Relaxed crystal structures

K3Si2As3 (Cm), no spin, relaxed in r2SCAN+rVV10:
{"group": "Im", "cell": {"a": 14.173, "b": 5.266, "c": 6.725, "beta": 97.09}, "sites": [["Si", "4b", 0, 0.2211, 0], ["As", "2a", 0.9516, 0, 0.6975], ["As", "2a", 0.6321, 0, 0.5302], ["As", "2a", 0.3898, 0, 0.6243], ["K", "2a", 0.5604, 0, 1.0167], ["K", "2a", 0.8163, 0, 0.268], ["K", "2a", 0.2782, 0, 0.1729]]}

K2MgZnAs2 (Ibam), relaxed in r2SCAN+rVV10:
{"group": "Ibam", "cell": {"a": 6.212, "b": 15.392, "c": 6.263}, "sites": [["K", "8j", 0.2566, 0.3234, 0], ["Zn", "4a", 0, 0, 0.25], ["Mg", "4b", 0.5, 0, 0.25], ["As", "8j", 0.2406, 0.0951, 0]]}

K4Mg2SiAs4 (I-42m), relaxed in r2SCAN+rVV10:
{"group": "I-42m", "cell": {"a": 6.473, "c": 14.415}, "sites": [["K", "8i", 0.2156, 0.2156, 0.3315], ["Mg", "4c", 0, 0.5, 0], ["Si", "2a", 0, 0, 0], ["As", "8i", 0.2169, 0.2169, 0.0934]]}

K4Li2MgSiAs4 (I-42m), relaxed in r2SCAN+rVV10:
{"group": "I-42m", "cell": {"a": 6.173, "c": 15.201}, "sites": [["K", "8i", 0.2413, 0.2413, 0.3243], ["Li", "4c", 0, 0.5, 0], ["Mg", "2b", 0, 0, 0.5], ["Si", "2a", 0, 0, 0], ["As", "8i", 0.2288, 0.2288, 0.0932]]}

K4Li2CaSiAs4 (I-42m), relaxed in r2SCAN+rVV10:
{"group": "I-42m", "cell": {"a": 6.47, "c": 14.834}, "sites": [["K", "8i", 0.2526, 0.2526, 0.3232], ["Li", "4c", 0, 0.5, 0], ["Ca", "2b", 0, 0, 0.5], ["Si", "2a", 0, 0, 0], ["As", "8i", 0.2207, 0.2207, 0.0918]]}

K4LiMg2GaAs4 (I-42m), relaxed in r2SCAN+rVV10:
{"group": "I-42m", "cell": {"a": 6.33, "c": 15.231}, "sites": [["K", "8i", 0.2427, 0.2427, 0.3236], ["Li", "2b", 0, 0, 0.5], ["Mg", "4c", 0, 0.5, 0], ["Ga", "2a", 0, 0, 0], ["As", "8i", 0.2366, 0.2366, 0.0951]]}

Na4Mg2SiAs4 (I-42m), relaxed in r2SCAN:
{"group": "I-42m", "cell": {"a": 6.167, "c": 13.49}, "sites": [["Na", "8i", 0.2208, 0.2208, 0.3269], ["Mg", "4c", 0, 0.5, 0], ["Si", "2a", 0, 0, 0], ["As", "8i", 0.2199, 0.2199, 0.1072]]}

K4Li2CaSiAs4 (I-42m), relaxed in r2SCAN:
{"group": "I-42m", "cell": {"a": 6.503, "c": 14.944}, "sites": [["K", "8i", 0.2543, 0.2543, 0.3237], ["Li", "4c", 0, 0.5, 0], ["Ca", "2b", 0, 0, 0.5], ["Si", "2a", 0, 0, 0], ["As", "8i", 0.2204, 0.2204, 0.0908]]}

Li6MgSiAs4 (I-42m), relaxed in r2SCAN:
{"group": "I-42m", "cell": {"a": 5.962, "c": 12.13}, "sites": [["Li", "4d", 0, 0.5, 0.25], ["Li", "4c", 0, 0.5, 0], ["Li", "4e", 0, 0, 0.2514], ["Mg", "2b", 0, 0, 0.5], ["Si", "2a", 0, 0, 0], ["As", "8i", 0.2297, 0.2297, 0.119]]}
